Relaxed structures: P4/nmm SrHCl(001) on P63/mmc Na3P(0001)

6 cells of SrHCl(001) on 5 of Na3P(0001), with [010] along [1-100]; the film is strained by +3.9% and −0.1% in the plane and −2.0% along its normal. The learned potential PET-MAD placed the film on the substrate, for up to three pairs of terminations. DFT then relaxed up to 6 Å on each side of the interface, with the rest of the substrate held and the rest of the film rigid, and the same atoms of each slab alone.

The interface (36 Cl, 36 H, 90 Na, 30 P and 36 Sr atoms), relaxed in r2SCAN+rVV10:
228
Lattice="0 8.4854 0 -12.2477 -4.2427 0 0 0 60.48" pbc="T T F"
Na -9.797 -2.825 7.521
Na -7.347 1.418 7.521
Na -2.448 1.418 7.521
Na -4.898 5.66 7.521
Na 0.001 5.66 7.521
P -7.35 -1.414 8.939
P -9.8 2.829 8.939
P -4.901 2.829 8.939
P -0.002 2.829 8.939
P -2.451 7.072 8.939
Na -9.797 0 9.005
Na -4.899 0 9.005
Na 0.001 0 9.005
Na -7.348 4.243 9.005
Na -2.449 4.243 9.005
Na -9.805 -2.831 10.452
Na -7.356 1.411 10.452
Na -2.457 1.411 10.452
Na -4.906 5.654 10.452
Na -0.007 5.654 10.452
Na -7.36 -1.415 11.842
Na -9.81 2.828 11.842
Na -4.911 2.828 11.842
Na -0.012 2.828 11.842
Na -2.461 7.071 11.842
P -9.798 -2.829 13.316
Na -9.798 0 13.316
Na -4.899 0 13.316
Na 0 0 13.316
P -7.349 1.414 13.316
P -2.45 1.414 13.316
Na -7.349 4.243 13.316
Na -2.45 4.243 13.316
P -4.899 5.657 13.316
P 0 5.657 13.316
Na -7.349 -1.414 14.787
Na -9.798 2.829 14.787
Na -4.899 2.829 14.787
Na 0 2.829 14.787
Na -2.45 7.071 14.787
Na -9.798 -2.829 16.212
Na -7.349 1.414 16.212
Na -2.45 1.414 16.212
Na -4.899 5.657 16.212
Na 0 5.657 16.212
P -7.349 -1.414 17.683
Na -9.798 0 17.683
Na -4.899 0 17.683
Na 0 0 17.683
P -9.798 2.829 17.683
P -4.899 2.829 17.683
P 0 2.829 17.683
Na -7.349 4.243 17.683
Na -2.45 4.243 17.683
P -2.45 7.071 17.683
Na -9.798 -2.829 19.154
Na -7.349 1.414 19.154
Na -2.45 1.414 19.154
Na -4.899 5.657 19.154
Na 0 5.657 19.154
Na -7.349 -1.414 20.579
Na -9.798 2.829 20.579
Na -4.899 2.829 20.579
Na 0 2.829 20.579
Na -2.45 7.071 20.579
P -9.798 -2.829 22.05
Na -9.798 0 22.05
Na -4.899 0 22.05
Na 0 0 22.05
P -7.349 1.414 22.05
P -2.45 1.414 22.05
Na -7.349 4.243 22.05
Na -2.45 4.243 22.05
P -4.899 5.657 22.05
P 0 5.657 22.05
Na -7.349 -1.414 23.521
Na -9.798 2.829 23.521
Na -4.899 2.829 23.521
Na 0 2.829 23.521
Na -2.45 7.071 23.521
Na -9.798 -2.829 24.946
Na -7.349 1.414 24.946
Na -2.45 1.414 24.946
Na -4.899 5.657 24.946
Na 0 5.657 24.946
P -7.349 -1.414 26.417
Na -9.798 0 26.417
Na -4.899 0 26.417
Na 0 0 26.417
P -9.798 2.829 26.417
P -4.899 2.829 26.417
P 0 2.829 26.417
Na -7.349 4.243 26.417
Na -2.45 4.243 26.417
P -2.45 7.071 26.417
Na -9.782 -2.813 27.91
Na -7.369 1.44 27.935
Na -2.455 1.431 27.929
Na -0.004 5.639 27.914
Na -4.878 5.687 27.898
Na -12.211 -1.454 29.271
Na -7.317 -1.392 29.279
Na -9.885 2.874 29.268
Na -4.906 2.863 29.259
Na -2.418 7.114 29.293
Na -7.348 4.309 30.748
Na -2.442 4.313 30.736
P -9.823 -2.792 30.831
Na -9.785 0.041 30.793
Na -4.897 0.045 30.806
P -12.217 1.456 30.827
P -4.898 5.702 30.788
Na -0.011 0.035 30.948
P -7.324 1.465 30.864
P -2.459 1.468 30.871
Na -9.685 2.913 32.101
Na -4.884 2.931 32.083
Na -0.058 2.975 32.098
Na -7.374 -1.274 32.173
Na -2.499 7.205 32.201
Cl -4.822 -0.871 34.549
Cl -8.862 -0.882 34.58
Cl -0.819 7.606 34.561
Cl -8.933 3.37 34.659
Cl -4.837 3.385 34.709
Cl -0.745 3.374 34.672
Sr -10.943 -2.998 35.583
Sr -10.981 1.246 35.593
Sr -6.881 1.241 35.559
Sr -2.793 1.242 35.559
Sr -6.864 5.492 35.667
Sr -2.806 5.493 35.681
H -8.925 -2.99 36.987
H -10.942 -0.874 36.968
H -6.867 -0.867 36.983
H -2.802 -0.866 36.989
H -8.925 1.24 36.967
H -4.838 1.239 36.97
H -0.748 1.239 36.966
H -10.981 3.37 36.966
H -6.887 3.365 36.994
H -2.789 3.364 36.999
H -4.838 5.505 37.015
H -0.748 5.499 36.994
Sr -8.915 -0.865 38.344
Sr -8.928 3.361 38.338
Sr -4.838 3.353 38.346
Sr -0.745 3.36 38.339
Sr -0.757 7.623 38.348
Sr -4.837 -0.854 38.355
Cl -10.961 -2.993 39.361
Cl -10.961 1.249 39.361
Cl -6.878 1.249 39.361
Cl -2.795 1.249 39.361
Cl -6.878 5.492 39.361
Cl -2.795 5.492 39.361
Cl -8.919 -0.872 41.398
Cl -4.837 -0.872 41.398
Cl -8.919 3.371 41.398
Cl -4.837 3.371 41.398
Cl -0.754 3.371 41.398
Cl -0.754 7.614 41.398
Sr -10.961 -2.993 42.404
Sr -10.961 1.249 42.404
Sr -6.878 1.249 42.404
Sr -2.795 1.249 42.404
Sr -6.878 5.492 42.404
Sr -2.795 5.492 42.404
H -8.919 -2.993 43.782
H -10.96 -0.872 43.783
H -6.878 -0.872 43.783
H -2.795 -0.872 43.783
H -8.919 1.249 43.782
H -4.837 1.249 43.782
H -0.754 1.249 43.782
H -10.96 3.371 43.783
H -6.878 3.371 43.783
H -2.795 3.371 43.783
H -4.837 5.492 43.782
H -0.754 5.492 43.782
Sr -8.919 -0.872 45.161
Sr -4.837 -0.872 45.161
Sr -8.919 3.371 45.161
Sr -4.837 3.371 45.161
Sr -0.754 3.371 45.161
Sr -0.754 7.614 45.161
Cl -10.961 -2.993 46.167
Cl -10.961 1.249 46.167
Cl -6.878 1.249 46.167
Cl -2.795 1.249 46.167
Cl -6.878 5.492 46.167
Cl -2.795 5.492 46.167
Cl -8.919 -0.872 48.205
Cl -4.837 -0.872 48.205
Cl -8.919 3.371 48.205
Cl -4.837 3.371 48.205
Cl -0.754 3.371 48.205
Cl -0.754 7.614 48.205
Sr -10.968 -2.992 49.226
Sr -10.968 1.25 49.226
Sr -6.886 1.25 49.226
Sr -2.803 1.25 49.226
Sr -6.886 5.493 49.226
Sr -2.803 5.493 49.226
H -8.921 -2.993 50.585
H -10.967 -0.872 50.59
H -6.885 -0.872 50.59
H -2.802 -0.872 50.59
H -8.921 1.25 50.585
H -4.838 1.25 50.585
H -0.755 1.25 50.585
H -10.967 3.371 50.59
H -6.885 3.371 50.59
H -2.802 3.371 50.59
H -4.838 5.492 50.585
H -0.755 5.492 50.585
Sr -8.919 -0.873 51.956
Sr -4.836 -0.873 51.956
Sr -8.919 3.37 51.956
Sr -4.836 3.37 51.956
Sr -0.753 3.37 51.956
Sr -0.753 7.612 51.956
Cl -10.961 -2.992 53.035
Cl -10.961 1.251 53.035
Cl -6.878 1.251 53.035
Cl -2.795 1.251 53.035
Cl -6.878 5.493 53.035
Cl -2.795 5.493 53.035

The strained slab of P4/nmm SrHCl(001) alone (36 Cl, 36 H and 36 Sr atoms), relaxed in r2SCAN+rVV10:
108
Lattice="0 8.4854 0 -12.2477 -4.2427 0 0 0 32" pbc="T T F"
Cl -4.833 -0.856 6.748
Cl -8.913 -0.857 6.753
Cl -8.918 3.383 6.755
Cl -4.833 3.386 6.754
Cl -0.746 3.384 6.755
Cl -0.752 7.628 6.752
Sr -10.956 -2.98 7.829
Sr -10.954 1.263 7.829
Sr -6.872 1.262 7.83
Sr -2.79 1.262 7.83
Sr -6.873 5.507 7.829
Sr -2.79 5.506 7.83
H -8.917 -2.982 9.196
H -10.956 -0.862 9.203
H -6.873 -0.862 9.203
H -2.791 -0.861 9.202
H -8.916 1.262 9.197
H -4.835 1.262 9.199
H -0.753 1.262 9.197
H -10.956 3.382 9.202
H -6.873 3.382 9.201
H -2.791 3.381 9.2
H -4.836 5.504 9.196
H -0.752 5.504 9.197
Sr -8.915 -0.86 10.559
Sr -4.833 -0.859 10.56
Sr -8.914 3.383 10.559
Sr -4.831 3.382 10.559
Sr -0.749 3.383 10.559
Sr -0.749 7.625 10.559
Cl -10.959 -2.985 11.578
Cl -10.959 1.258 11.578
Cl -6.876 1.258 11.578
Cl -2.794 1.258 11.578
Cl -6.876 5.501 11.578
Cl -2.794 5.501 11.578
Cl -8.918 -0.863 13.615
Cl -4.835 -0.864 13.615
Cl -8.918 3.379 13.615
Cl -4.835 3.379 13.615
Cl -0.752 3.379 13.615
Cl -0.752 7.622 13.615
Sr -10.959 -2.985 14.621
Sr -10.959 1.258 14.621
Sr -6.876 1.258 14.621
Sr -2.794 1.258 14.621
Sr -6.876 5.501 14.621
Sr -2.794 5.501 14.621
H -8.918 -2.985 15.999
H -10.959 -0.863 15.999
H -6.876 -0.864 15.999
H -2.794 -0.864 15.999
H -8.918 1.258 15.999
H -4.835 1.258 15.999
H -0.752 1.258 15.999
H -10.959 3.379 15.999
H -6.876 3.379 15.999
H -2.794 3.379 15.999
H -4.835 5.501 15.999
H -0.752 5.501 15.999
Sr -8.918 -0.863 17.378
Sr -4.835 -0.863 17.378
Sr -8.918 3.379 17.378
Sr -4.835 3.379 17.378
Sr -0.752 3.379 17.378
Sr -0.752 7.622 17.378
Cl -10.959 -2.985 18.384
Cl -10.959 1.258 18.384
Cl -6.876 1.258 18.384
Cl -2.794 1.258 18.384
Cl -6.876 5.501 18.384
Cl -2.794 5.501 18.384
Cl -8.918 -0.863 20.421
Cl -4.835 -0.864 20.421
Cl -8.918 3.379 20.421
Cl -4.835 3.379 20.421
Cl -0.752 3.379 20.421
Cl -0.752 7.622 20.421
Sr -10.966 -2.984 21.443
Sr -10.966 1.259 21.443
Sr -6.884 1.259 21.443
Sr -2.801 1.259 21.443
Sr -6.884 5.502 21.443
Sr -2.801 5.501 21.443
H -8.919 -2.985 22.802
H -10.966 -0.863 22.807
H -6.883 -0.863 22.807
H -2.8 -0.863 22.807
H -8.919 1.258 22.802
H -4.836 1.258 22.802
H -0.754 1.258 22.802
H -10.966 3.379 22.807
H -6.883 3.379 22.807
H -2.8 3.379 22.807
H -4.836 5.501 22.802
H -0.754 5.501 22.802
Sr -8.917 -0.865 24.173
Sr -4.834 -0.865 24.173
Sr -8.917 3.378 24.173
Sr -4.834 3.378 24.173
Sr -0.752 3.378 24.173
Sr -0.752 7.621 24.173
Cl -10.959 -2.984 25.252
Cl -10.959 1.259 25.252
Cl -6.876 1.259 25.252
Cl -2.794 1.259 25.252
Cl -6.876 5.502 25.252
Cl -2.794 5.502 25.252
